Relaxed point defects in Al7Sb2Te8 (P1)

Each is one defect in a periodic cell, named by the atoms that it adds and removes. Nearby atoms may have rearranged, and its site needn't be the most stable one. Unless it was free, the lattice is the bulk crystal's, which may come from another functional.

Te in place of one Sb atom (Al42Sb11Te49, charge -3), relaxed in r2SCAN+rVV10:
102
Lattice="-9.75 0.001 6.9346 2.4378 -0.0218 13.6684 -0.0233 21.3453 -0.0295" pbc="T T T"
Al -0.298 16.447 0.259
Al -1.769 14.606 1.376
Sb -0.21 0.061 1.898
Te -0.124 8.506 2.52
Te 0.057 12.894 2.618
Te -3.667 19.196 2.63
Te -3.72 2.173 2.701
Te -0.043 4.413 2.705
Te -3.548 6.522 2.69
Te -3.71 10.777 2.726
Te -3.918 14.627 2.756
Te 0.066 17.115 2.841
Al -1.104 1.993 3.358
Al -1.11 10.694 3.439
Al -4.752 16.94 3.415
Al -1.093 19.47 3.367
Sb -5.234 21.27 5.42
Te -1.375 6.472 5.98
Te -4.963 12.772 6.014
Te -1.163 14.887 5.983
Te -1.272 1.911 6.072
Sb -4.859 4.249 6.112
Te -4.734 8.471 6.131
Te -8.55 10.418 6.126
Te -1.314 10.634 6.105
Te -8.262 14.749 6.122
Te -4.931 16.967 6.067
Te -1.252 19.337 6.077
Te -8.78 18.816 6.278
Al -6.134 1.988 6.818
Al 1.025 6.387 6.816
Al -2.387 17.006 6.782
Al -6.206 19.226 6.793
Al -2.281 4.233 6.857
Al -6.238 6.385 6.906
Al -6.005 10.648 6.932
Al -9.662 12.661 6.928
Al -2.544 12.924 6.884
Al -9.657 4.445 6.996
Te 1.101 14.793 9.317
Te -2.563 8.549 9.354
Te -6.252 14.952 9.414
Sb -2.457 17.096 9.439
Te -6.075 1.992 9.539
Te 1.215 2.155 9.49
Te -2.509 4.381 9.511
Te 1.312 6.512 9.483
Te 1.132 10.766 9.512
Te 1.166 19.253 9.482
Te -6.093 19.51 9.498
Te -5.979 6.472 9.564
Te -6.206 10.753 9.581
Te -2.393 12.866 9.563
Sb -1.826 0.024 9.945
Al 0.086 16.975 10.206
Al -7.254 4.253 10.314
Al 0.008 4.345 10.291
Al -0.184 8.574 10.264
Al -3.631 10.674 10.319
Al -3.861 15 10.292
Al -7.101 17.202 10.337
Al -3.485 2.023 10.405
Al -7.49 8.539 10.352
Al -3.529 19.364 10.359
Sb -0.021 0.031 12.524
Te -3.796 6.554 12.788
Te -7.426 12.825 12.786
Te 0.025 12.859 12.845
Te -0.251 16.978 12.815
Sb -0.007 4.361 12.931
Te 0.085 8.533 12.923
Sb -7.319 4.269 12.963
Te -7.255 8.512 13.008
Te -3.719 10.603 12.979
Te -3.57 14.864 12.956
Te -7.421 16.955 12.956
Te -3.784 19.233 13.019
Te -3.754 2.111 13.065
Sb -6.806 -0.004 13.222
Al -1.198 19.305 13.647
Al -8.42 1.929 13.738
Al -1.182 2.083 13.715
Al -1.434 6.451 13.711
Al -5.059 12.797 13.734
Al -8.386 19.36 13.743
Al -4.788 4.406 13.782
Al -8.517 10.73 13.767
Al -1.167 10.719 13.75
Al -4.93 17 13.776
Te -4.942 8.491 16.171
Te -5 4.482 16.423
Te -4.828 12.791 16.383
Sb -4.888 17.027 16.404
Sb -4.543 21.29 16.643
Al -2.475 4.353 17.135
Al -6.043 10.588 17.146
Al -5.979 2.096 17.198
Al -2.59 8.561 17.156
Al -6.288 14.912 17.189
Al -6.092 19.227 17.343
Te -6.182 6.549 19.695
Te -6.261 2.136 19.838

Te in place of one Sb atom (Al42Sb11Te49, charge -2, atomic moments summing to 0.3 μB), loosely relaxed in r2SCAN+rVV10:
102
Lattice="-9.75 0.001 6.9346 2.4378 -0.0218 13.6684 -0.0233 21.3453 -0.0295" pbc="T T T"
Al -0.328 16.463 0.245
Al -1.783 14.604 1.337
Te -0.122 8.523 2.51
Te -3.524 19.327 2.542
Te -3.598 2.081 2.647
Te 0.045 12.916 2.595
Te -0.047 4.438 2.746
Te -3.523 6.495 2.664
Te -3.716 10.774 2.723
Te -3.896 14.695 2.76
Te 0.094 17.084 2.846
Al -1.115 10.709 3.431
Al -4.66 17.049 3.356
Al -1.05 2.061 3.536
Al -4.816 4.309 3.451
Al -1.011 19.404 3.498
Sb -5.169 21.274 5.482
Te -1.408 6.513 5.99
Te -4.961 12.769 6.005
Te -1.175 14.861 6.006
Te -4.99 16.946 5.994
Sb -4.909 4.268 6.1
Te -4.769 8.455 6.121
Te -8.556 10.399 6.122
Te -1.318 10.616 6.095
Te -8.272 14.765 6.127
Te -1.391 19.233 6.148
Te -1.425 2.018 6.206
Te -8.78 2.007 6.292
Te -8.845 18.906 6.323
Al -6.163 2.001 6.815
Al 0.997 6.414 6.812
Al -2.482 16.907 6.824
Al -6.228 19.197 6.752
Al -6.307 6.396 6.883
Al -6.012 10.65 6.925
Al -9.659 12.65 6.908
Al -2.549 12.89 6.897
Al -2.377 4.345 6.955
Al -9.693 4.357 7.035
Te 1.175 14.847 9.286
Te 1.306 2.087 9.445
Te -2.563 8.539 9.361
Te -6.188 14.924 9.379
Te -6.018 19.427 9.428
Te 1.245 19.355 9.392
Te -6 2.092 9.51
Te -5.977 6.504 9.537
Te 1.336 6.504 9.467
Te 1.14 10.764 9.508
Sb -2.427 17.066 9.465
Te -2.476 4.44 9.611
Te -6.201 10.772 9.576
Te -2.36 12.847 9.574
Sb -9.213 0.092 9.823
Sb -1.891 0.043 9.86
Al 0.152 17.043 10.125
Al -7.243 4.308 10.318
Al 0.076 4.306 10.255
Al -7.491 8.566 10.347
Al -0.179 8.568 10.26
Al -3.628 10.669 10.322
Al -3.822 14.968 10.326
Al -7.067 17.151 10.307
Al -3.474 2.085 10.447
Al -3.51 19.323 10.37
Sb -0.17 0.051 12.293
Sb -7.406 -0.01 12.445
Te -0.248 17.031 12.728
Te -3.834 6.52 12.825
Te -7.429 12.825 12.777
Te 0.023 12.862 12.831
Sb -0.024 4.321 12.901
Te 0.07 8.524 12.919
Te -7.426 16.931 12.921
Sb -7.351 4.287 12.965
Te -7.257 8.514 13.002
Te -3.728 10.604 12.981
Te -3.572 14.871 12.984
Te -3.877 19.3 13.026
Te -3.87 2.041 13.099
Al -1.246 19.341 13.534
Al -1.255 2.057 13.628
Al -8.544 1.989 13.693
Al -1.441 6.431 13.686
Al -1.176 10.719 13.747
Al -5.068 12.796 13.743
Al -8.505 19.29 13.653
Al -4.827 4.376 13.824
Al -8.523 10.732 13.763
Al -4.944 17.016 13.77
Te -4.945 8.474 16.174
Te -4.803 12.786 16.387
Sb -4.824 17.069 16.395
Te -4.929 4.417 16.478
Sb -4.436 21.281 16.751
Al -2.587 8.538 17.14
Al -6.033 10.582 17.142
Al -6.218 14.935 17.187
Al -5.921 2.053 17.313
Al -6.043 19.237 17.377
Te -6.268 6.474 19.704

Te in place of one Sb atom (Al84Sb23Te97, charge +1), relaxed in r2SCAN+rVV10:
204
Lattice="-9.7504 0.0298 -13.6014 17.0625 -0.009 -7.0016 0.0233 -21.3453 0.0295" pbc="T T T"
Te 3.646 -6.452 -18.161
Te 7.239 -12.803 -18.12
Te 3.733 -1.945 -18.065
Te 3.76 -19.264 -17.979
Sb 7.409 -4.303 -17.966
Te 7.33 -16.901 -17.853
Te 3.82 -14.823 -17.948
Te 3.608 -10.555 -17.896
Te 7.455 -8.503 -17.931
Sb 0.548 -21.289 -17.506
Te 7.746 -21.302 -17.453
Al 9.614 -12.752 -17.193
Al 2.655 -4.288 -17.235
Al 2.55 -16.997 -17.149
Al 2.299 -12.758 -17.131
Al -1.146 -10.683 -17.073
Al 6.167 -10.691 -17.14
Al 5.972 -6.423 -17.14
Al 6.18 -2.141 -17.067
Al 6.219 -19.132 -16.97
Al -1.074 -2.02 -17.023
Al -1.03 -19.22 -16.941
Sb 2.216 0.005 -15.157
Sb 9.549 -0.007 -15.2
Sb -5.076 0.013 -15.104
Te 2.352 -8.519 -14.664
Te 9.667 -8.529 -14.731
Te 9.63 -4.446 -14.668
Sb 9.762 -17.017 -14.572
Te -1.369 -14.804 -14.57
Te 5.945 -14.821 -14.647
Te -4.962 -8.512 -14.597
Te 2.315 -4.412 -14.6
Sb 2.434 -17.035 -14.506
Te 2.538 -12.821 -14.482
Te 9.849 -12.826 -14.542
Te 6.025 -10.77 -14.487
Te 6.192 -6.486 -14.483
Te -5.005 -4.415 -14.536
Sb -4.867 -17.021 -14.443
Te -4.77 -12.813 -14.418
Te -1.287 -10.769 -14.42
Te -1.134 -6.478 -14.418
Te -1.42 -2.086 -14.373
Te 5.903 -2.101 -14.432
Te -1.422 -19.29 -14.298
Te 5.905 -19.294 -14.347
Al 1.212 -2.08 -13.856
Al 8.538 -2.137 -13.897
Al 1.191 -19.287 -13.788
Al 8.526 -19.249 -13.825
Al 8.335 -14.894 -13.783
Al 12.027 -8.591 -13.771
Al 12.112 -4.389 -13.774
Al -6.09 -2.074 -13.811
Al -6.108 -19.276 -13.74
Al -6.28 -14.89 -13.668
Al 1.026 -14.896 -13.727
Al 1.275 -10.627 -13.685
Al 8.586 -10.632 -13.748
Al 4.71 -8.58 -13.706
Al -2.526 -4.362 -13.654
Al 4.784 -4.388 -13.704
Al -2.353 -16.936 -13.564
Al 4.941 -16.929 -13.62
Al -6.036 -10.621 -13.619
Al -2.599 -8.576 -13.645
Al -9.674 -16.932 -13.522
Te 4.799 -12.807 -11.251
Te 12.11 -12.819 -11.316
Te 1.197 -6.466 -11.288
Te 8.514 -6.485 -11.347
Te 8.649 -19.27 -11.152
Te -2.515 -12.802 -11.186
Te -6.108 -6.471 -11.221
Te 1.299 -1.965 -11.183
Te 8.614 -1.968 -11.239
Te 1.33 -19.255 -11.103
Te 1.375 -14.833 -11.079
Te 8.693 -14.831 -11.137
Te 8.482 -10.562 -11.091
Te 5.016 -8.51 -11.062
Te 12.329 -8.522 -11.126
Sb 4.943 -4.289 -11.072
Sb 12.257 -4.307 -11.138
Te -6.023 -1.96 -11.128
Te -5.987 -19.249 -11.043
Te 4.87 -16.902 -10.971
Te 12.184 -16.896 -11.032
Te -5.94 -14.812 -11.016
Te 1.168 -10.555 -11.028
Te -6.142 -10.544 -10.961
Te -2.298 -8.508 -10.999
Sb -2.378 -4.283 -11.017
Te -2.454 -16.894 -10.908
Sb 12.743 -21.312 -10.783
Sb -1.882 -21.301 -10.658
Sb 5.422 -21.304 -10.71
Al 14.488 -12.776 -10.397
Al 0.223 -4.289 -10.37
Al 7.542 -4.309 -10.43
Al 0.108 -17.015 -10.289
Al 7.43 -17.013 -10.348
Al -0.136 -12.762 -10.267
Al 7.173 -12.764 -10.328
Al 3.728 -10.696 -10.274
Al 11.043 -10.706 -10.339
Al 3.533 -6.424 -10.282
Al 10.851 -6.436 -10.342
Al -7.056 -4.292 -10.3
Al 11.127 -2.045 -10.288
Al 11.177 -19.239 -10.199
Al -7.168 -17.002 -10.214
Al -3.581 -10.691 -10.203
Al -3.769 -6.418 -10.213
Al -3.512 -2.021 -10.162
Al 3.799 -2.031 -10.22
Al -3.46 -19.238 -10.077
Al 3.845 -19.239 -10.136
Sb 7.1 -0.009 -8.369
Sb 14.427 -0.019 -8.446
Sb -0.216 -0.003 -8.308
Te 7.226 -8.536 -7.86
Te 14.538 -8.542 -7.927
Te 14.493 -4.455 -7.87
Sb 14.622 -17.043 -7.779
Te 3.499 -14.815 -7.767
Te 10.81 -14.822 -7.83
Te -0.089 -8.528 -7.797
Te 7.186 -4.435 -7.798
Sb 7.31 -17.042 -7.703
Te -3.809 -14.802 -7.699
Te 7.41 -12.837 -7.679
Te 14.724 -12.845 -7.746
Te 10.897 -10.789 -7.686
Te 11.059 -6.505 -7.683
Te -0.134 -4.428 -7.736
Te 10.77 -19.308 -7.555
Sb -0.002 -17.038 -7.642
Te 0.103 -12.828 -7.617
Te 3.586 -10.783 -7.621
Te -3.567 -6.49 -7.554
Te 3.738 -6.491 -7.623
Te 3.457 -2.105 -7.571
Te 10.773 -2.113 -7.638
Te 3.453 -19.302 -7.493
Te -3.729 -10.775 -7.548
Te -3.866 -2.103 -7.511
Te -3.867 -19.284 -7.43
Al 13.412 -2.107 -7.157
Al 13.394 -19.308 -7.086
Al 6.092 -2.096 -7.063
Al 6.072 -19.3 -6.995
Al 13.208 -14.916 -6.994
Al 13.46 -10.652 -6.953
Al 16.9 -8.607 -6.978
Al 16.975 -4.394 -7.011
Al -1.221 -2.086 -7.001
Al -1.238 -19.297 -6.928
Al -1.408 -14.904 -6.862
Al 5.896 -14.911 -6.924
Al 6.148 -10.643 -6.883
Al 9.587 -8.598 -6.905
Al 9.666 -4.39 -6.921
Al 9.826 -16.954 -6.83
Al 2.515 -16.949 -6.765
Al -1.163 -10.637 -6.817
Al 2.274 -8.59 -6.844
Al 2.346 -4.377 -6.85
Al -4.784 -16.93 -6.684
Te 9.673 -12.824 -4.451
Te 6.079 -6.482 -4.48
Te 2.359 -12.818 -4.382
Te -1.239 -6.487 -4.412
Te 6.178 -1.981 -4.386
Te 6.207 -19.27 -4.307
Te 6.253 -14.844 -4.277
Te 9.892 -8.528 -4.26
Sb 9.812 -4.306 -4.284
Te -1.138 -1.977 -4.325
Te -1.105 -19.265 -4.238
Te 9.748 -16.915 -4.174
Te -1.061 -14.833 -4.212
Te -1.27 -10.561 -4.159
Te 6.045 -10.57 -4.226
Te 2.574 -8.522 -4.198
Sb 2.505 -4.302 -4.211
Te 2.429 -16.906 -4.108
Sb 2.996 -21.316 -3.844
Al 5.103 -4.304 -3.569
Al 4.989 -17.028 -3.49
Al 4.739 -12.776 -3.467
Al 8.415 -6.44 -3.476
Al -2.204 -4.303 -3.506
Al -2.317 -17.02 -3.426
Al 1.29 -10.706 -3.406
Al 1.101 -6.432 -3.417
Al 1.366 -2.04 -3.367
Al 1.416 -19.249 -3.284
Te 1.062 -14.817 -0.883
Te 1.306 -6.501 -0.754
Te 1.149 -10.791 -0.75
Te 1.023 -2.113 -0.71
Te 1.02 -19.31 -0.632

Sb in place of one Te atom (Al84Sb25Te95, charge -1), relaxed in r2SCAN+rVV10:
204
Lattice="-9.7504 0.0298 -13.6014 17.0625 -0.009 -7.0016 0.0233 -21.3453 0.0295" pbc="T T T"
Te 7.212 -12.84 -18.079
Te 3.624 -6.459 -18.149
Te 3.742 -1.963 -18.055
Te 3.773 -19.247 -17.974
Te 3.799 -14.826 -17.946
Te 3.605 -10.545 -17.892
Te 7.449 -8.506 -17.922
Sb 7.38 -4.297 -17.946
Te 7.302 -16.895 -17.843
Sb 7.864 -21.306 -17.579
Sb 0.545 -21.296 -17.512
Al 9.648 -12.643 -17.252
Al 2.543 -17.011 -17.156
Al 6.177 -10.711 -17.152
Al 5.967 -6.429 -17.156
Al 2.659 -4.282 -17.235
Al 2.3 -12.749 -17.13
Al -1.15 -10.686 -17.062
Al 6.246 -2.037 -17.094
Al 6.292 -19.232 -17.01
Al -1.076 -2.023 -17.02
Al -1.03 -19.227 -16.938
Sb 2.216 0.004 -15.165
Sb 9.535 -0.005 -15.232
Sb -5.088 0.015 -15.099
Te -4.943 -8.541 -14.654
Te 2.352 -8.526 -14.655
Te 9.644 -8.511 -14.657
Te 9.629 -4.428 -14.674
Sb 9.753 -17.031 -14.585
Te -1.375 -14.804 -14.574
Te 5.929 -14.818 -14.627
Te 9.829 -12.847 -14.563
Te 2.311 -4.42 -14.6
Sb 2.439 -17.034 -14.508
Te 2.534 -12.83 -14.479
Te 6.023 -10.773 -14.489
Te 6.171 -6.489 -14.492
Te -5.006 -4.421 -14.529
Te 5.893 -19.304 -14.365
Sb -4.882 -17.014 -14.436
Te -4.794 -12.8 -14.424
Te -1.292 -10.762 -14.412
Te -1.136 -6.49 -14.425
Te -1.423 -2.099 -14.369
Te 5.898 -2.104 -14.443
Te -1.428 -19.283 -14.294
Al 8.515 -19.285 -13.87
Al 1.213 -2.085 -13.864
Al 8.533 -2.095 -13.934
Al 1.19 -19.285 -13.796
Al 8.336 -14.899 -13.802
Al 8.593 -10.662 -13.754
Al 12.032 -8.623 -13.777
Al 12.107 -4.4 -13.789
Al -6.089 -2.075 -13.798
Al -6.113 -19.274 -13.727
Al 1.019 -14.906 -13.729
Al 1.268 -10.636 -13.684
Al 4.717 -8.591 -13.708
Al -2.524 -4.378 -13.651
Al 4.79 -4.374 -13.718
Al 4.955 -16.953 -13.633
Al -2.367 -16.928 -13.565
Al -6.281 -14.868 -13.649
Al -2.628 -8.572 -13.625
Al -9.667 -16.919 -13.497
Al -6.023 -10.593 -13.496
Te 4.802 -12.81 -11.252
Te 12.11 -12.827 -11.312
Te 1.203 -6.469 -11.284
Te 8.51 -6.477 -11.337
Te 8.617 -1.977 -11.257
Te 8.648 -19.263 -11.179
Te -2.517 -12.796 -11.18
Te -6.118 -6.465 -11.221
Te 1.3 -1.974 -11.188
Te 1.33 -19.255 -11.107
Te 1.371 -14.836 -11.083
Te 8.677 -14.846 -11.147
Te 8.484 -10.577 -11.092
Te 5.014 -8.51 -11.06
Te 12.333 -8.527 -11.122
Sb 4.945 -4.294 -11.08
Sb 12.255 -4.31 -11.149
Te -6.008 -1.95 -11.123
Te -5.979 -19.252 -11.04
Te 4.864 -16.91 -10.977
Te 12.174 -16.912 -11.047
Te -5.96 -14.809 -11.012
Te 1.174 -10.565 -11.028
Te -2.284 -8.525 -10.993
Sb -2.383 -4.3 -11.014
Te -2.455 -16.888 -10.908
Sb -6.226 -10.384 -10.897
Sb 12.741 -21.32 -10.781
Sb 5.422 -21.312 -10.712
Sb -1.884 -21.304 -10.645
Al 7.422 -17.028 -10.357
Al 14.486 -12.771 -10.392
Al 0.216 -4.296 -10.373
Al 7.542 -4.297 -10.43
Al 0.105 -17.014 -10.292
Al -0.156 -12.766 -10.27
Al 7.179 -12.775 -10.328
Al -3.7 -10.693 -10.253
Al 3.73 -10.699 -10.276
Al 11.045 -10.712 -10.341
Al 3.538 -6.419 -10.28
Al 10.854 -6.441 -10.347
Al -7.076 -4.284 -10.312
Al 11.119 -2.05 -10.296
Al 11.163 -19.252 -10.21
Al -7.191 -16.992 -10.236
Al -3.771 -6.453 -10.232
Al -3.507 -2.034 -10.162
Al 3.801 -2.04 -10.222
Al -3.463 -19.234 -10.079
Al 3.845 -19.244 -10.141
Sb 7.093 -0.011 -8.363
Sb 14.411 -0.02 -8.433
Sb -0.216 -0.002 -8.297
Te 7.231 -8.542 -7.854
Te 14.541 -8.542 -7.912
Te 14.501 -4.446 -7.867
Sb 14.63 -17.051 -7.777
Te 3.501 -14.823 -7.774
Te 10.813 -14.829 -7.834
Te -0.086 -8.535 -7.806
Te 7.186 -4.432 -7.797
Sb 7.314 -17.047 -7.711
Te -3.816 -14.803 -7.706
Te 7.412 -12.849 -7.679
Te 14.73 -12.847 -7.739
Te 10.901 -10.794 -7.686
Te 11.055 -6.507 -7.685
Te -0.128 -4.432 -7.735
Te 10.768 -19.312 -7.564
Sb 0.001 -17.036 -7.642
Te 0.094 -12.83 -7.617
Te -3.708 -10.781 -7.562
Te 3.592 -10.777 -7.621
Te -3.58 -6.506 -7.565
Te 3.735 -6.501 -7.62
Te 3.458 -2.111 -7.57
Te 10.774 -2.124 -7.645
Te 3.454 -19.302 -7.495
Te -3.854 -2.115 -7.51
Te -3.859 -19.292 -7.433
Al 13.388 -19.306 -7.063
Al 6.093 -2.097 -7.056
Al 13.408 -2.108 -7.13
Al 6.071 -19.299 -6.992
Al 13.213 -14.922 -6.996
Al 16.912 -8.631 -6.971
Al 16.982 -4.408 -6.982
Al -1.221 -2.093 -6.999
Al -1.242 -19.29 -6.928
Al -1.418 -14.904 -6.865
Al 5.897 -14.922 -6.927
Al 6.154 -10.653 -6.879
Al 13.465 -10.652 -6.946
Al 9.593 -8.604 -6.903
Al 9.665 -4.392 -6.916
Al 2.515 -16.951 -6.764
Al 9.828 -16.961 -6.831
Al -1.175 -10.636 -6.816
Al 2.266 -8.594 -6.835
Al 2.349 -4.383 -6.848
Al -4.797 -16.937 -6.704
Te 9.673 -12.822 -4.451
Te 6.08 -6.471 -4.5
Te 2.359 -12.804 -4.398
Te -1.236 -6.482 -4.419
Te 6.173 -1.981 -4.38
Te 6.205 -19.268 -4.304
Te 6.24 -14.848 -4.284
Te 9.882 -8.528 -4.258
Sb 9.812 -4.308 -4.28
Te -1.133 -1.984 -4.323
Te -1.102 -19.257 -4.238
Te 9.735 -16.919 -4.176
Te -1.07 -14.836 -4.214
Te -1.27 -10.563 -4.159
Te 6.045 -10.58 -4.228
Te 2.572 -8.523 -4.191
Sb 2.503 -4.307 -4.211
Te 2.425 -16.904 -4.109
Sb 2.988 -21.317 -3.841
Al 5.1 -4.307 -3.562
Al 4.984 -17.028 -3.48
Al 8.408 -6.436 -3.476
Al -2.209 -4.306 -3.501
Al -2.329 -17.02 -3.424
Al 4.727 -12.78 -3.447
Al 1.284 -10.707 -3.387
Al 1.1 -6.436 -3.407
Al 1.368 -2.047 -3.354
Al 1.415 -19.245 -3.268
Te 1.068 -14.823 -0.903
Te 1.168 -10.786 -0.754
Te 1.307 -6.512 -0.751
Te 1.025 -2.124 -0.704
Te 1.016 -19.305 -0.625
